Relaxed structures from a DFT study of NH2 adsorbed on bare AlN(10-10)

They can include metastable forms and reference structures, such as a clean host or a free molecule. Learned potentials proposed many of the starting structures, and made any amorphous part.

A slab (Al48H2N49, net moment 1 μB), relaxed in r2SCAN+rVV10 with the first 48 atoms held:
99
Lattice="10.556 0 0 -4.6852 8.7729 0 0 0 26" pbc="T T F"
N 8.3 0.931 5.001
N 0.482 2.393 5
N 3.22 3.856 5
N 5.958 5.318 5
N -1.861 6.78 5
N 0.877 8.242 5
Al 1.306 0.851 5.201
Al 4.044 2.313 5.201
Al 6.782 3.775 5.202
Al -1.037 5.237 5.201
Al 1.701 6.699 5.201
Al 4.439 8.161 5.201
Al 6.656 0.716 5.763
N 3.024 0.928 5.84
Al -1.162 2.178 5.763
N 5.762 2.39 5.841
Al 1.576 3.64 5.763
N -2.057 3.853 5.841
Al 4.313 5.102 5.763
N 0.681 5.315 5.84
Al -3.505 6.564 5.763
N 3.419 6.777 5.84
Al -0.767 8.026 5.763
N -4.399 8.239 5.84
N 6.92 0.221 7.64
N -0.898 1.683 7.64
N 1.84 3.146 7.64
N 4.577 4.608 7.64
N -3.241 6.07 7.64
N -0.503 7.532 7.64
Al -0.009 0.019 7.68
Al 2.728 1.482 7.68
Al 5.466 2.944 7.681
Al -2.352 4.406 7.681
Al 0.386 5.868 7.68
Al 3.123 7.33 7.68
Al 5.277 0.003 8.512
N 1.644 0.218 8.535
Al 8.015 1.465 8.512
N 4.381 1.681 8.535
Al 0.197 2.927 8.512
N 7.119 3.143 8.536
Al 2.934 4.389 8.512
N -0.699 4.605 8.535
Al 5.673 5.851 8.512
N 2.038 6.067 8.535
Al -2.146 7.314 8.512
N 4.777 7.529 8.535
Al 1.374 0.742 10.332
N 8.281 0.939 10.323
N 0.489 2.419 10.324
Al 6.836 3.66 10.341
Al -0.976 5.127 10.339
N 5.938 5.329 10.296
N -1.862 6.802 10.298
Al 4.487 8.035 10.336
N 0.849 8.259 10.345
Al 4.113 2.203 10.353
N 3.226 3.885 10.35
Al 1.767 6.586 10.356
Al 7.031 6.593 11.134
Al 6.626 0.749 11.192
N 3.007 0.944 11.236
Al -1.175 2.203 11.151
N 5.745 2.423 11.242
Al 1.567 3.692 11.183
N -2.057 3.849 11.178
Al 4.336 5.148 11.244
N 0.663 5.346 11.231
N 3.411 6.798 11.233
Al -0.809 8.028 11.229
N -4.412 8.273 11.18
N 7.326 6.01 12.829
N 6.926 0.19 13.028
N -0.871 1.669 13.001
N 1.859 3.133 13.047
Al 8.202 4.368 13.012
Al 5.813 8.735 12.999
Al 2.795 1.488 13.063
Al 5.493 2.941 13.138
N 4.644 4.638 13.118
Al 0.397 5.857 13.109
Al 3.168 7.289 13.114
N -0.553 7.499 13.097
Al 7.961 1.573 13.65
Al 0.111 3.09 13.618
N 1.68 0.118 13.687
Al 5.203 0.102 13.673
Al 2.904 4.532 13.684
N -0.728 4.615 13.848
N 4.398 1.664 13.891
N 7.157 3.123 13.864
Al 5.792 6.009 13.9
N 2.044 6.059 13.875
Al -2.265 7.168 13.887
N 4.806 7.529 13.866
N -3.342 6.393 15.365
H -2.904 5.552 15.738
H -3.631 6.951 16.162

A slab (Al48H2N49, net moment 1 μB), relaxed in r2SCAN+rVV10 with the first 48 atoms held:
99
Lattice="10.556 0 0 -4.6852 8.7729 0 0 0 26" pbc="T T F"
N 8.3 0.931 5.001
N 0.482 2.393 5
N 3.22 3.856 5
N 5.958 5.318 5
N -1.861 6.78 5
N 0.877 8.242 5
Al 1.306 0.851 5.201
Al 4.044 2.313 5.201
Al 6.782 3.775 5.202
Al -1.037 5.237 5.201
Al 1.701 6.699 5.201
Al 4.439 8.161 5.201
Al 6.656 0.716 5.763
N 3.024 0.928 5.84
Al -1.162 2.178 5.763
N 5.762 2.39 5.841
Al 1.576 3.64 5.763
N -2.057 3.853 5.841
Al 4.313 5.102 5.763
N 0.681 5.315 5.84
Al -3.505 6.564 5.763
N 3.419 6.777 5.84
Al -0.767 8.026 5.763
N -4.399 8.239 5.84
N 6.92 0.221 7.64
N -0.898 1.683 7.64
N 1.84 3.146 7.64
N 4.577 4.608 7.64
N -3.241 6.07 7.64
N -0.503 7.532 7.64
Al -0.009 0.019 7.68
Al 2.728 1.482 7.68
Al 5.466 2.944 7.681
Al -2.352 4.406 7.681
Al 0.386 5.868 7.68
Al 3.123 7.33 7.68
Al 5.277 0.003 8.512
N 1.644 0.218 8.535
Al 8.015 1.465 8.512
N 4.381 1.681 8.535
Al 0.197 2.927 8.512
N 7.119 3.143 8.536
Al 2.934 4.389 8.512
N -0.699 4.605 8.535
Al 5.673 5.851 8.512
N 2.038 6.067 8.535
Al -2.146 7.314 8.512
N 4.777 7.529 8.535
Al 1.366 0.739 10.344
N 8.293 0.957 10.324
Al 4.104 2.203 10.347
N 0.473 2.411 10.311
Al 6.838 3.653 10.341
N 3.203 3.876 10.323
Al -0.976 5.123 10.335
N 5.944 5.331 10.327
Al 1.771 6.585 10.34
N -1.871 6.798 10.325
Al 4.497 8.05 10.346
N 0.873 8.261 10.327
Al 6.646 0.755 11.188
N 3.013 0.952 11.212
Al -1.157 2.208 11.204
N 5.749 2.417 11.224
Al 1.548 3.653 11.203
N -2.064 3.877 11.209
Al 4.286 5.132 11.188
N 0.665 5.335 11.208
Al 7.025 6.603 11.169
N 3.404 6.802 11.224
Al -0.785 8.07 11.169
N 6.143 8.261 11.212
N 6.937 0.204 13.032
N -0.879 1.676 13
N 1.836 3.125 12.998
Al 8.16 4.349 13.032
N 4.582 4.584 13.033
Al 0.458 5.873 13.031
N -3.228 6.044 13.021
N -0.489 7.507 13.02
Al 10.547 0.004 13.086
Al 2.741 1.473 13.085
Al 5.48 2.91 13.106
Al 3.144 7.299 13.106
Al -2.224 7.46 13.618
Al 5.216 0.129 13.66
Al 7.987 1.58 13.682
N -0.658 4.529 13.67
Al 2.854 4.476 13.683
Al 5.602 5.972 13.66
N 1.644 0.217 13.836
N 4.386 1.663 13.86
N 7.131 3.12 13.87
N 2.051 6.045 13.869
N 4.788 7.516 13.86
Al 0.225 2.877 13.977
N 0.385 2.607 15.74
H 0.82 1.786 16.13
H 0.054 3.214 16.471
